Relaxed structures from a DFT study of these cases:
- La vacancy in LaSi2 (I41/amd)
- interstitial Si in LaSi2 (I41/amd)
- interstitial La in LaSi2 (I41/amd)
- off-center Si on La's site in LaSi2 (I41/amd)
- Si vacancy in LaSi2 (I41/amd)
- off-center La on Si's site in LaSi2 (I41/amd)

They can include metastable forms and reference structures, such as a clean host or a free molecule. Learned potentials proposed many of the starting structures, and made any amorphous part.

A periodic cell (La73Si144), relaxed in r2SCAN:
217
Lattice="13.1152 -13.1152 0 -13.1152 -13.1152 0 0 -13.1152 -13.7244" pbc="T T T"
La -6.543 -28.416 -13.714
La -2.164 -28.416 -13.716
La 2.164 -28.416 -13.716
La 6.543 -28.416 -13.714
La -10.916 -24.03 -13.715
La 10.916 -24.03 -13.715
La -2.199 -19.687 -13.715
La 2.199 -19.687 -13.715
La -2.209 -15.301 -13.674
La 2.209 -15.301 -13.674
Si 0 -34.982 -12.589
Si 0 -30.581 -12.56
Si 0 -26.251 -12.56
Si -8.732 -21.865 -12.573
Si -4.383 -21.853 -12.573
Si 4.383 -21.853 -12.573
Si 8.732 -21.865 -12.573
Si 0 -21.85 -12.589
Si -4.363 -30.605 -12.549
Si 4.363 -30.605 -12.549
Si -8.737 -26.226 -12.537
Si -4.363 -26.227 -12.549
Si 4.363 -26.227 -12.549
Si 8.737 -26.226 -12.537
Si -4.379 -17.491 -12.537
Si 0 -17.506 -12.487
Si 4.379 -17.491 -12.537
Si 0 -13.096 -12.487
Si -4.364 -32.801 -11.483
Si 0 -32.803 -11.526
Si 4.364 -32.801 -11.483
Si -4.355 -28.416 -11.462
Si 4.355 -28.416 -11.462
Si -8.729 -24.046 -11.46
Si -4.364 -24.032 -11.483
Si 0 -24.03 -11.526
Si 4.364 -24.032 -11.483
Si 8.729 -24.046 -11.46
Si -4.386 -19.671 -11.46
Si 4.386 -19.671 -11.46
Si 0 -37.152 -11.44
Si -8.726 -28.416 -11.445
Si 0 -28.416 -11.407
Si 8.726 -28.416 -11.445
Si 0 -19.68 -11.44
Si 0 -15.301 -11.428
La -2.184 -30.615 -10.288
La 2.184 -30.615 -10.288
La -6.553 -26.226 -10.29
La -2.184 -26.217 -10.288
La 2.184 -26.217 -10.288
La 6.553 -26.226 -10.29
La -10.914 -21.9 -10.324
La -6.558 -21.859 -10.306
La 6.558 -21.859 -10.306
La 10.914 -21.9 -10.324
La -2.201 -21.817 -10.324
La 2.201 -21.817 -10.324
La -6.562 -17.491 -10.29
La -2.198 -17.485 -10.269
La 2.198 -17.485 -10.269
La 6.562 -17.491 -10.29
La -2.198 -13.117 -10.269
La 2.198 -13.117 -10.269
Si 0 -32.952 -9.214
Si -4.393 -24.018 -9.153
Si 4.393 -24.018 -9.153
Si 0 -23.88 -9.214
Si -8.722 -19.7 -9.153
Si 8.722 -19.7 -9.153
Si -4.378 -28.416 -9.131
Si 4.378 -28.416 -9.131
Si -8.734 -24.051 -9.125
Si 8.734 -24.051 -9.125
Si -4.381 -19.667 -9.125
Si 4.381 -19.667 -9.125
Si 0 -19.644 -9.111
Si -4.386 -15.301 -9.109
Si 0 -15.301 -9.098
Si 4.386 -15.301 -9.109
Si 0 -10.958 -9.111
Si 0 -28.416 -8.994
Si -2.233 -23.951 -8.069
Si 2.233 -23.951 -8.069
Si -10.882 -19.766 -8.069
Si 10.882 -19.766 -8.069
Si -2.235 -28.416 -8.015
Si 2.235 -28.416 -8.015
Si -6.568 -24.032 -8.028
Si 6.568 -24.032 -8.028
Si -6.547 -19.685 -8.028
Si -2.195 -19.664 -8.032
Si 2.195 -19.664 -8.032
Si 6.547 -19.685 -8.028
Si -6.568 -15.301 -8.01
Si -2.195 -15.301 -8.019
Si 2.195 -15.301 -8.019
Si 6.568 -15.301 -8.01
Si -2.195 -10.938 -8.032
Si 2.195 -10.938 -8.032
La 0 -31.089 -7.039
La 0 -25.743 -7.039
La -4.434 -26.165 -6.879
La 4.434 -26.165 -6.879
La -8.731 -21.872 -6.866
La 8.731 -21.872 -6.866
La -4.384 -21.845 -6.866
La 0 -21.812 -6.877
La 4.384 -21.845 -6.866
La -8.681 -17.552 -6.879
La 8.681 -17.552 -6.879
La -4.367 -17.488 -6.853
La 0 -17.484 -6.851
La 4.367 -17.488 -6.853
La -4.367 -13.114 -6.853
La 0 -13.118 -6.851
La 4.367 -13.114 -6.853
La 0 -8.79 -6.877
La 0 -28.416 -5.802
Si -2.811 -28.416 -5.709
Si 2.811 -28.416 -5.709
Si -6.57 -24.037 -5.689
Si -2.222 -24.035 -5.709
Si 2.222 -24.035 -5.709
Si 6.57 -24.037 -5.689
Si -10.894 -19.682 -5.709
Si -6.545 -19.68 -5.689
Si -2.193 -19.67 -5.697
Si 2.193 -19.67 -5.697
Si 6.545 -19.68 -5.689
Si 10.894 -19.682 -5.709
Si -6.498 -15.301 -5.672
Si -2.178 -15.301 -5.686
Si 2.178 -15.301 -5.686
Si 6.498 -15.301 -5.672
Si -2.193 -10.933 -5.697
Si 2.193 -10.933 -5.697
Si -2.11 -26.329 -4.625
Si 2.11 -26.329 -4.625
Si -6.558 -21.859 -4.597
Si -2.191 -21.861 -4.603
Si 2.191 -21.861 -4.603
Si 6.558 -21.859 -4.597
Si -6.555 -17.49 -4.589
Si -2.187 -17.488 -4.599
Si 2.187 -17.488 -4.599
Si 6.555 -17.49 -4.589
Si -11.005 -17.388 -4.625
Si 11.005 -17.388 -4.625
Si -6.555 -13.113 -4.589
Si -2.187 -13.114 -4.599
Si 2.187 -13.114 -4.599
Si 6.555 -13.113 -4.589
Si -2.191 -8.741 -4.603
Si 2.191 -8.741 -4.603
La -4.373 -24.048 -3.43
La 0 -24.034 -3.423
La 4.373 -24.048 -3.43
La -8.742 -19.669 -3.43
La -4.365 -19.674 -3.431
La 0 -19.671 -3.441
La 4.365 -19.674 -3.431
La 8.742 -19.669 -3.43
La -4.351 -15.301 -3.419
La 0 -15.301 -3.425
La 4.351 -15.301 -3.419
La -4.365 -10.928 -3.431
La 0 -10.932 -3.441
La 4.365 -10.928 -3.431
La 0 -6.568 -3.423
La -8.637 -15.301 -3.33
La 8.637 -15.301 -3.33
La 0 -28.416 -2.899
Si -2.188 -21.866 -2.272
Si 2.188 -21.866 -2.272
Si -2.179 -17.485 -2.264
Si 2.179 -17.485 -2.264
Si -2.179 -13.117 -2.264
Si 2.179 -13.117 -2.264
Si -6.558 -8.743 -2.267
Si -2.188 -8.736 -2.272
Si 2.188 -8.736 -2.272
Si 6.558 -8.743 -2.267
Si -6.54 -17.499 -2.249
Si 6.54 -17.499 -2.249
Si -10.914 -13.103 -2.244
Si -6.54 -13.103 -2.249
Si 6.54 -13.103 -2.249
Si 10.914 -13.103 -2.244
Si -2.201 -4.384 -2.244
Si 2.201 -4.384 -2.244
Si -4.374 -21.859 -1.18
Si 0 -21.853 -1.197
Si 4.374 -21.859 -1.18
Si -4.36 -17.489 -1.16
Si 0 -17.491 -1.174
Si 4.36 -17.489 -1.16
Si -4.36 -13.113 -1.16
Si 0 -13.111 -1.174
Si 4.36 -13.113 -1.16
Si -4.374 -8.743 -1.18
Si 0 -8.749 -1.197
Si 4.374 -8.743 -1.18
Si 0 -26.119 -1.079
Si -8.736 -17.509 -1.144
Si 8.736 -17.509 -1.144
Si -8.736 -13.094 -1.144
Si 8.736 -13.094 -1.144
Si 0 -4.483 -1.079
La -6.553 -19.677 -0.003
La -2.187 -19.677 -0.02
La 2.187 -19.677 -0.02
La 6.553 -19.677 -0.003
La -6.553 -10.925 -0.003
La -2.187 -10.925 -0.02
La 2.187 -10.925 -0.02
La 6.553 -10.925 -0.003

A periodic cell (La73Si144), relaxed in r2SCAN:
217
Lattice="13.1152 -13.1152 0 -13.1152 -13.1152 0 0 -13.1152 -13.7244" pbc="T T T"
La -6.553 -28.398 -13.699
La -2.196 -24.06 -13.714
La 2.189 -24.055 -13.717
La -10.926 -24.034 -13.717
La 10.919 -24.029 -13.714
La 2.199 -19.685 -13.688
La 6.562 -19.691 -13.699
La 2.199 -15.288 -13.688
Si -0.011 -34.978 -12.578
Si -0.02 -30.602 -12.561
Si 4.397 -30.602 -12.563
Si -4.392 -26.219 -12.564
Si -0.011 -26.226 -12.578
Si 4.389 -26.227 -12.576
Si 8.756 -26.224 -12.557
Si -8.726 -21.862 -12.576
Si -4.359 -21.865 -12.557
Si 8.723 -21.87 -12.564
Si -4.343 -17.487 -12.56
Si -0.002 -17.487 -12.589
Si -4.406 -30.602 -12.537
Si -8.745 -26.217 -12.544
Si 0.003 -21.863 -12.525
Si 4.37 -21.872 -12.544
Si 4.379 -17.487 -12.463
Si 0.003 -13.111 -12.525
Si 0 -37.156 -11.451
Si -0.026 -32.805 -11.493
Si 4.392 -32.798 -11.5
Si -4.387 -28.395 -11.477
Si -0.026 -28.399 -11.493
Si 4.392 -28.406 -11.5
Si 8.76 -28.409 -11.481
Si 4.375 -24.052 -11.464
Si -8.741 -24.037 -11.464
Si -4.382 -24.041 -11.466
Si 0 -24.048 -11.451
Si 8.734 -24.048 -11.466
Si -4.355 -19.68 -11.481
Si 0.003 -19.664 -11.455
Si 8.728 -19.694 -11.477
Si 0.003 -15.31 -11.455
Si -8.739 -28.397 -11.433
Si 4.376 -19.692 -11.433
La -2.26 -30.602 -10.334
La 2.177 -30.602 -10.285
La -6.567 -26.22 -10.29
La -2.215 -26.197 -10.323
La 2.189 -26.238 -10.334
La 6.579 -26.218 -10.313
La -10.926 -21.851 -10.334
La -6.536 -21.871 -10.313
La -2.183 -21.858 -10.288
La 2.187 -21.865 -10.277
La 6.548 -21.869 -10.29
La 10.9 -21.892 -10.323
La -6.502 -17.487 -10.311
La -2.166 -17.487 -10.296
La 2.174 -17.487 -10.277
La 6.542 -17.487 -10.265
La -2.183 -13.116 -10.288
La 2.187 -13.109 -10.277
Si -0.07 -32.842 -9.168
Si -4.448 -28.402 -9.151
Si -0.07 -28.362 -9.168
Si 4.471 -28.391 -9.173
Si -8.644 -19.698 -9.173
Si 8.667 -19.687 -9.151
Si -0.004 -24.05 -9.119
Si 4.376 -24.052 -9.132
Si 8.737 -24.056 -9.132
Si -8.74 -24.037 -9.132
Si -4.378 -24.033 -9.132
Si -4.331 -19.673 -9.147
Si 0.003 -19.676 -9.118
Si 4.365 -19.679 -9.105
Si -4.331 -15.301 -9.147
Si 0.003 -15.298 -9.118
Si 4.365 -15.295 -9.105
Si -0.004 -10.924 -9.119
Si 2.258 -28.337 -8.151
Si -10.857 -19.752 -8.151
Si -2.326 -28.294 -8.059
Si 10.789 -19.795 -8.059
Si 2.188 -24.076 -8.049
Si 6.558 -24.051 -8.037
Si -6.557 -24.038 -8.037
Si -2.194 -24.039 -8.044
Si -6.463 -19.723 -8.033
Si -2.171 -19.676 -8.021
Si 2.183 -19.677 -8.014
Si 6.529 -19.691 -8.006
Si -6.463 -15.251 -8.033
Si -2.171 -15.298 -8.021
Si 2.183 -15.297 -8.014
Si 6.529 -15.283 -8.006
Si -2.194 -10.935 -8.044
Si 2.188 -10.897 -8.049
Si 2.063 -30.602 -7.304
La -0.699 -30.602 -7.118
La -4.416 -26.192 -6.871
La -0.029 -26.235 -6.88
La 4.419 -26.219 -6.883
La -8.696 -21.87 -6.883
La -4.348 -21.864 -6.863
La 0.006 -21.865 -6.863
La 4.363 -21.874 -6.861
La 8.699 -21.897 -6.871
La -8.326 -17.487 -6.906
La -4.317 -17.487 -6.854
La 0.006 -17.487 -6.854
La 8.671 -17.487 -6.856
La -4.348 -13.109 -6.863
La 0.006 -13.109 -6.863
La 4.363 -13.099 -6.861
La -0.029 -8.739 -6.88
La 4.367 -17.487 -6.845
Si 2.354 -28.327 -5.771
Si -10.761 -19.762 -5.771
Si -2.281 -28.333 -5.687
Si 2.194 -24.07 -5.716
Si 6.551 -24.059 -5.699
Si -6.564 -24.03 -5.699
Si -2.188 -24.03 -5.712
Si 10.834 -19.756 -5.687
Si -6.475 -19.694 -5.677
Si -2.166 -19.677 -5.686
Si 2.187 -19.689 -5.68
Si 6.539 -19.685 -5.676
Si -6.475 -15.28 -5.677
Si -2.166 -15.296 -5.686
Si 2.187 -15.285 -5.68
Si 6.539 -15.289 -5.676
Si -2.188 -10.944 -5.712
Si 2.194 -10.904 -5.716
Si -2.242 -26.168 -4.594
Si 2.181 -26.198 -4.586
Si -6.543 -21.857 -4.592
Si -2.182 -21.856 -4.598
Si 2.185 -21.887 -4.598
Si 6.544 -21.874 -4.6
La -11.961 -17.487 -4.589
Si -2.167 -17.487 -4.594
Si 2.187 -17.487 -4.596
Si 6.547 -17.487 -4.597
Si -6.543 -13.117 -4.592
Si -2.182 -13.118 -4.598
Si 2.185 -13.087 -4.598
Si 6.544 -13.1 -4.6
Si -2.242 -8.806 -4.594
Si 2.181 -8.775 -4.586
Si -6.51 -17.487 -4.537
Si 10.91 -17.487 -4.547
La -0.152 -28.118 -3.355
La -4.384 -24.028 -3.435
La -0.013 -24.024 -3.428
La 4.375 -24.048 -3.427
La -8.695 -19.698 -3.406
La -4.348 -19.674 -3.415
La 0.007 -19.673 -3.428
La 4.366 -19.678 -3.425
La 8.728 -19.692 -3.418
La -8.695 -15.276 -3.406
La -4.348 -15.3 -3.415
La 0.007 -15.3 -3.428
La 4.366 -15.296 -3.425
La 8.728 -15.282 -3.418
La -0.013 -10.95 -3.428
La -4.384 -10.945 -3.435
La 4.375 -10.926 -3.427
La -0.152 -6.856 -3.355
Si -2.193 -21.858 -2.263
Si 2.187 -21.862 -2.264
Si -2.188 -17.487 -2.258
Si 2.193 -17.487 -2.261
Si 6.566 -17.487 -2.264
Si -6.562 -13.121 -2.255
Si -2.193 -13.115 -2.263
Si 2.187 -13.112 -2.264
Si 6.557 -13.104 -2.267
Si -6.559 -8.754 -2.267
Si 6.553 -8.737 -2.255
Si -6.528 -17.487 -2.214
Si -10.927 -13.104 -2.238
Si 10.9 -13.052 -2.243
Si -2.215 -8.807 -2.243
Si 2.188 -8.755 -2.238
Si -2.152 -4.372 -2.23
Si -10.687 -17.487 -2.114
Si -4.38 -21.86 -1.171
Si 4.378 -21.86 -1.179
Si -0.007 -21.846 -1.181
Si -0.005 -17.487 -1.172
Si 4.389 -17.487 -1.172
Si 8.759 -17.487 -1.165
Si -8.745 -13.109 -1.153
Si -4.38 -13.114 -1.171
Si -0.007 -13.128 -1.181
Si 4.378 -13.113 -1.179
Si 8.73 -13.1 -1.161
Si -4.385 -8.759 -1.161
Si 4.37 -8.749 -1.153
Si 0.109 -4.372 -1.239
Si -0.003 -26.146 -1.123
Si -8.643 -17.487 -1.05
Si -4.373 -17.487 -1.143
Si -0.003 -8.828 -1.123
La -2.202 -19.678 -0.01
La 2.188 -19.672 -0.006
La -2.202 -15.296 -0.01
La 2.188 -15.302 -0.006
La 6.57 -15.295 -0.011
La -6.559 -10.932 -0.005
La 6.556 -10.926 -0.005
La -6.545 -6.564 -0.011
La -2.167 -6.574 0.001
La -2.167 -2.17 0.001

A periodic cell (La72Si145), relaxed in r2SCAN:
217
Lattice="13.1152 -13.1152 0 -13.1152 -13.1152 0 0 -13.1152 -13.7244" pbc="T T T"
La -6.549 -32.784 -13.72
La 6.549 -32.784 -13.72
La -6.543 -28.416 -13.717
La -2.17 -28.416 -13.713
La 2.17 -28.416 -13.713
La 6.543 -28.416 -13.717
La -6.549 -24.048 -13.72
La 6.549 -24.048 -13.72
Si 0 -34.981 -12.575
Si 0 -30.572 -12.554
Si 0 -26.26 -12.554
Si -8.736 -26.232 -12.554
Si 8.736 -26.232 -12.554
Si -8.735 -21.863 -12.555
Si -4.381 -21.854 -12.555
Si 0 -21.851 -12.575
Si 4.381 -21.854 -12.555
Si 8.735 -21.863 -12.555
Si -4.38 -17.485 -12.554
Si 0 -17.486 -12.568
Si 4.38 -17.485 -12.554
Si 0 -13.116 -12.568
Si -4.355 -30.598 -12.547
Si 4.355 -30.598 -12.547
Si -4.355 -26.234 -12.547
Si 4.355 -26.234 -12.547
Si 0 -37.172 -11.468
Si -4.36 -32.791 -11.467
Si 0 -32.791 -11.511
Si 4.36 -32.791 -11.467
Si -8.732 -28.416 -11.458
Si -4.351 -28.416 -11.455
Si 4.351 -28.416 -11.455
Si 8.732 -28.416 -11.458
Si -8.73 -24.053 -11.463
Si 8.73 -24.053 -11.463
Si -4.36 -24.042 -11.467
Si 0 -24.042 -11.511
Si 4.36 -24.042 -11.467
Si -4.385 -19.664 -11.463
Si 0 -19.66 -11.468
Si 4.385 -19.664 -11.463
Si 0 -15.301 -11.467
Si 0 -28.416 -11.401
La -2.158 -30.609 -10.257
La 2.158 -30.609 -10.257
La -6.551 -26.231 -10.292
La -2.158 -26.224 -10.257
La 2.158 -26.224 -10.257
La 6.551 -26.231 -10.292
La -10.921 -21.901 -10.317
La -6.558 -21.859 -10.292
La 6.558 -21.859 -10.292
La 10.921 -21.901 -10.317
La -2.195 -21.816 -10.317
La 2.195 -21.816 -10.317
La -6.565 -17.486 -10.292
La -2.192 -17.475 -10.303
La 2.192 -17.475 -10.303
La 6.565 -17.486 -10.292
La -2.192 -13.127 -10.303
La 2.192 -13.127 -10.303
Si 0 -32.922 -9.206
Si 0 -23.91 -9.206
Si -4.378 -28.416 -9.12
Si 4.378 -28.416 -9.12
Si -8.734 -24.061 -9.127
Si 8.734 -24.061 -9.127
Si -4.382 -24.027 -9.135
Si 4.382 -24.027 -9.135
Si -8.733 -19.69 -9.135
Si -4.381 -19.656 -9.127
Si 4.381 -19.656 -9.127
Si 8.733 -19.69 -9.135
Si 0 -19.637 -9.132
Si -4.391 -15.301 -9.121
Si 0 -15.301 -9.131
Si 4.391 -15.301 -9.121
Si 0 -10.965 -9.132
Si 0 -28.416 -8.947
Si -2.224 -23.946 -8.053
Si 2.224 -23.946 -8.053
Si -10.891 -19.771 -8.053
Si 10.891 -19.771 -8.053
Si -2.25 -28.416 -8.004
Si 2.25 -28.416 -8.004
Si -6.551 -24.049 -8.025
Si 6.551 -24.049 -8.025
Si -6.565 -19.668 -8.025
Si 6.565 -19.668 -8.025
Si -2.194 -19.645 -8.041
Si 2.194 -19.645 -8.041
Si -6.576 -15.301 -8.016
Si -2.195 -15.301 -8.038
Si 2.195 -15.301 -8.038
Si 6.576 -15.301 -8.016
Si -2.194 -10.957 -8.041
Si 2.194 -10.957 -8.041
La 0 -31.091 -6.869
La -4.377 -26.199 -6.853
La 4.377 -26.199 -6.853
La 0 -25.742 -6.869
La -8.725 -21.891 -6.864
La 8.725 -21.891 -6.864
La -4.39 -21.826 -6.864
La 0 -21.778 -6.865
La 4.39 -21.826 -6.864
La -8.738 -17.518 -6.853
La -4.381 -17.479 -6.858
La 0 -17.474 -6.864
La 4.381 -17.479 -6.858
La 8.738 -17.518 -6.853
La -4.381 -13.123 -6.858
La 0 -13.128 -6.864
La 4.381 -13.123 -6.858
La 0 -8.824 -6.865
Si 0 -28.416 -6.404
Si -6.555 -24.043 -5.687
Si 6.555 -24.043 -5.687
Si -2.247 -23.934 -5.696
Si 2.247 -23.934 -5.696
Si -10.869 -19.783 -5.696
Si 10.869 -19.783 -5.696
Si -6.56 -19.674 -5.687
Si 6.56 -19.674 -5.687
Si -2.197 -19.647 -5.705
Si 2.197 -19.647 -5.705
Si -6.577 -15.301 -5.681
Si -2.192 -15.301 -5.7
Si 2.192 -15.301 -5.7
Si 6.577 -15.301 -5.681
Si -2.197 -10.955 -5.705
Si 2.197 -10.955 -5.705
Si -2.259 -28.416 -5.638
Si 2.259 -28.416 -5.638
Si -2.204 -26.139 -4.589
Si 2.204 -26.139 -4.589
Si -6.558 -21.859 -4.593
Si 6.558 -21.859 -4.593
Si -2.195 -21.803 -4.581
Si 2.195 -21.803 -4.581
Si -10.911 -17.578 -4.589
Si 10.911 -17.578 -4.589
Si -6.565 -17.487 -4.593
Si -2.191 -17.48 -4.597
Si 2.191 -17.48 -4.597
Si 6.565 -17.487 -4.593
Si -6.565 -13.115 -4.593
Si -2.191 -13.122 -4.597
Si 2.191 -13.122 -4.597
Si 6.565 -13.115 -4.593
Si -2.195 -8.799 -4.581
Si 2.195 -8.799 -4.581
La 0 -28.416 -3.451
La -4.388 -24.025 -3.414
La 0 -23.997 -3.43
La 4.388 -24.025 -3.414
La -8.727 -19.692 -3.414
La -4.376 -19.663 -3.427
La 0 -19.652 -3.435
La 4.376 -19.663 -3.427
La 8.727 -19.692 -3.414
La -8.764 -15.301 -3.417
La -4.374 -15.301 -3.429
La 0 -15.301 -3.433
La 4.374 -15.301 -3.429
La 8.764 -15.301 -3.417
La -4.376 -10.939 -3.427
La 0 -10.95 -3.435
La 4.376 -10.939 -3.427
La 0 -6.606 -3.43
Si -6.557 -17.483 -2.257
Si -2.186 -17.478 -2.262
Si 2.186 -17.478 -2.262
Si 6.557 -17.483 -2.257
Si -10.92 -13.096 -2.256
Si -6.557 -13.119 -2.257
Si -2.186 -13.124 -2.262
Si 2.186 -13.124 -2.262
Si 6.557 -13.119 -2.257
Si 10.92 -13.096 -2.256
Si -6.558 -8.743 -2.256
Si 6.558 -8.743 -2.256
Si -2.195 -4.391 -2.256
Si 2.195 -4.391 -2.256
Si -2.196 -21.847 -2.25
Si 2.196 -21.847 -2.25
Si -2.196 -8.755 -2.25
Si 2.196 -8.755 -2.25
Si 0 -26.212 -1.179
Si -4.379 -21.848 -1.161
Si 0 -21.844 -1.181
Si 4.379 -21.848 -1.161
Si -8.739 -17.492 -1.161
Si -4.368 -17.482 -1.159
Si 0 -17.487 -1.17
Si 4.368 -17.482 -1.159
Si 8.739 -17.492 -1.161
Si -8.739 -13.11 -1.161
Si -4.368 -13.12 -1.159
Si 0 -13.115 -1.17
Si 4.368 -13.12 -1.159
Si 8.739 -13.11 -1.161
Si -4.379 -8.754 -1.161
Si 0 -8.758 -1.181
Si 4.379 -8.754 -1.161
Si 0 -4.39 -1.179
La -2.188 -19.666 -0.006
La 2.188 -19.666 -0.006
La -10.926 -15.301 -0.01
La 10.926 -15.301 -0.01
La -10.921 -10.926 0.001
La -2.188 -10.936 -0.006
La 2.188 -10.936 -0.006
La 10.921 -10.926 0.001
La -2.195 -6.561 0.001
La 2.195 -6.561 0.001

A periodic cell (La71Si144), relaxed in r2SCAN:
215
Lattice="13.1152 -13.1152 0 -13.1152 -13.1152 0 0 -13.1152 -13.7244" pbc="T T T"
La -10.92 -28.416 -13.722
La -6.559 -28.416 -13.723
La 2.187 -28.416 -13.723
La 6.548 -28.416 -13.722
Si 0.002 -34.985 -12.553
Si -4.37 -30.598 -12.556
Si -0.001 -30.598 -12.556
Si 4.364 -30.602 -12.559
Si 8.749 -26.259 -12.563
Si -8.736 -26.23 -12.559
Si -4.37 -26.234 -12.556
Si -0.001 -26.234 -12.556
Si 4.364 -26.23 -12.559
Si -8.743 -21.859 -12.556
Si 4.372 -21.859 -12.556
Si 8.741 -21.87 -12.553
Si -4.374 -21.847 -12.553
Si 0.002 -21.847 -12.553
Si -4.366 -17.458 -12.563
Si -0.006 -17.458 -12.563
Si 4.38 -17.487 -12.559
Si -0.006 -13.144 -12.563
Si -4.37 -32.788 -11.462
Si -0.002 -32.788 -11.462
Si 4.367 -32.787 -11.46
Si -8.745 -28.416 -11.461
Si -4.37 -28.416 -11.452
Si -0.002 -28.416 -11.452
Si 4.373 -28.416 -11.461
Si -13.112 -24.074 -11.474
Si 8.74 -24.074 -11.474
Si -8.739 -24.045 -11.46
Si -4.37 -24.045 -11.462
Si -0.002 -24.045 -11.462
Si 4.367 -24.045 -11.46
Si 4.376 -19.672 -11.46
Si -4.375 -19.643 -11.474
Si 0.003 -19.643 -11.474
Si -4.308 -15.301 -11.474
Si -0.064 -15.301 -11.474
La -2.186 -30.599 -10.287
La 2.181 -30.601 -10.289
La -6.553 -26.231 -10.289
La -2.186 -26.234 -10.287
La 2.181 -26.231 -10.289
La 6.547 -26.234 -10.296
La -10.928 -21.861 -10.292
La -6.559 -21.856 -10.292
La 2.187 -21.856 -10.292
La 6.557 -21.861 -10.292
La 10.929 -21.867 -10.299
La -2.186 -21.85 -10.299
La -6.569 -17.483 -10.296
La -2.186 -17.464 -10.329
La 2.197 -17.483 -10.296
La 6.562 -17.486 -10.289
La -2.186 -13.138 -10.329
La 2.197 -13.119 -10.296
Si -0.001 -32.79 -9.127
Si -4.369 -28.416 -9.114
Si -0.003 -28.416 -9.114
Si 4.362 -28.416 -9.12
Si 8.739 -24.052 -9.138
Si -8.741 -24.046 -9.123
Si -4.371 -24.042 -9.127
Si -0.001 -24.042 -9.127
Si 4.369 -24.046 -9.123
Si -8.746 -19.671 -9.123
Si -4.376 -19.665 -9.138
Si 0.005 -19.665 -9.138
Si 4.375 -19.671 -9.123
Si 8.744 -19.675 -9.127
Si -4.394 -15.301 -9.149
Si 0.023 -15.301 -9.149
Si 4.382 -15.301 -9.12
Si 0.005 -10.937 -9.138
Si -2.186 -15.301 -8.056
Si -2.186 -28.416 -8.006
Si 2.176 -28.416 -8.017
Si 6.554 -24.05 -8.034
Si -6.554 -24.044 -8.026
Si -2.186 -24.038 -8.033
Si 2.182 -24.044 -8.026
Si -10.933 -19.673 -8.026
Si -6.561 -19.667 -8.034
Si -2.186 -19.658 -8.045
Si 2.189 -19.667 -8.034
Si 6.561 -19.673 -8.026
Si 10.929 -19.68 -8.033
Si -6.573 -15.301 -8.025
Si 2.201 -15.301 -8.025
Si 6.567 -15.301 -8.017
Si -2.186 -10.944 -8.045
Si 2.189 -10.935 -8.034
La -0.006 -30.606 -6.85
La -4.365 -26.226 -6.85
La -0.006 -26.226 -6.85
La 4.363 -26.229 -6.856
La -8.743 -21.859 -6.862
La 4.372 -21.859 -6.862
La 8.742 -21.868 -6.869
La -4.373 -21.85 -6.869
La 0.001 -21.85 -6.869
La -8.752 -17.488 -6.856
La -4.376 -17.48 -6.874
La 0.004 -17.48 -6.874
La 4.381 -17.488 -6.856
La 8.75 -17.491 -6.85
La -4.376 -13.122 -6.874
La 0.004 -13.122 -6.874
La 4.381 -13.114 -6.856
La 0.001 -8.752 -6.869
Si -2.186 -28.416 -5.668
Si 2.171 -28.416 -5.68
Si -6.552 -24.041 -5.69
Si -2.186 -24.029 -5.699
Si 2.18 -24.041 -5.69
Si 6.558 -24.048 -5.698
Si -10.935 -19.676 -5.69
Si -6.558 -19.669 -5.698
Si -2.186 -19.663 -5.707
Si 2.186 -19.669 -5.698
Si 6.563 -19.676 -5.69
Si 10.929 -19.688 -5.699
Si -6.564 -15.301 -5.691
Si -2.186 -15.301 -5.718
Si 2.193 -15.301 -5.691
Si 6.572 -15.301 -5.68
Si -2.186 -10.939 -5.707
Si 2.186 -10.933 -5.698
Si -2.186 -26.208 -4.575
Si 2.178 -26.226 -4.586
Si -6.556 -21.856 -4.601
Si 2.184 -21.856 -4.601
Si 6.559 -21.861 -4.601
Si -2.186 -21.849 -4.604
Si -10.937 -17.492 -4.586
Si -6.56 -17.486 -4.598
Si -2.186 -17.484 -4.61
Si 2.188 -17.486 -4.598
Si 6.565 -17.492 -4.586
Si 10.929 -17.509 -4.575
Si -6.56 -13.116 -4.598
Si -2.186 -13.118 -4.61
Si 2.188 -13.116 -4.598
Si 6.565 -13.11 -4.586
Si -2.186 -8.753 -4.604
Si 2.184 -8.746 -4.601
La -0.023 -28.416 -3.395
La -4.368 -24.033 -3.428
La -0.004 -24.033 -3.428
La 4.369 -24.044 -3.432
La -8.746 -19.674 -3.432
La -4.371 -19.668 -3.435
La -0.001 -19.668 -3.435
La 4.374 -19.674 -3.432
La 8.747 -19.684 -3.428
La -8.752 -15.301 -3.426
La -4.368 -15.301 -3.437
La -0.003 -15.301 -3.437
La 4.38 -15.301 -3.426
La 8.766 -15.301 -3.395
La -4.371 -10.934 -3.435
La -0.001 -10.934 -3.435
La 4.374 -10.928 -3.432
La -0.004 -6.569 -3.428
Si -2.186 -21.86 -2.264
Si 2.185 -21.854 -2.264
Si -6.557 -17.485 -2.262
Si -2.186 -17.485 -2.272
Si 2.186 -17.485 -2.262
Si 6.587 -17.49 -2.25
Si 10.929 -17.423 -2.251
Si 10.929 -13.179 -2.251
Si -10.959 -13.112 -2.25
Si -6.557 -13.117 -2.262
Si -2.186 -13.117 -2.272
Si 2.186 -13.117 -2.262
Si 6.587 -13.112 -2.25
Si -6.557 -8.748 -2.264
Si -2.186 -8.742 -2.264
Si 2.185 -8.748 -2.264
Si 6.558 -8.739 -2.264
Si 2.156 -4.375 -2.25
Si -0.029 -26.236 -1.161
Si -4.372 -21.851 -1.165
Si 0 -21.851 -1.165
Si 4.372 -21.859 -1.169
Si -8.755 -17.489 -1.171
Si -4.368 -17.486 -1.169
Si -0.004 -17.486 -1.169
Si 4.383 -17.489 -1.171
Si 8.772 -17.481 -1.161
Si -8.755 -13.113 -1.171
Si -4.368 -13.116 -1.169
Si -0.004 -13.116 -1.169
Si 4.383 -13.113 -1.171
Si 8.772 -13.121 -1.161
Si -4.372 -8.751 -1.165
Si 0 -8.751 -1.165
Si 4.372 -8.743 -1.169
Si -0.029 -4.366 -1.161
La -2.186 -24.035 -0.003
La -2.186 -19.674 -0.002
La 2.185 -19.672 0
La -2.186 -15.301 0
La -10.919 -10.919 0
La -6.556 -10.93 0
La -2.186 -10.928 -0.002
La 2.185 -10.93 0
La 6.548 -10.919 0
La -6.567 -6.568 0
La -2.186 -6.567 -0.003
La 2.196 -6.567 0
La 6.559 -6.556 0
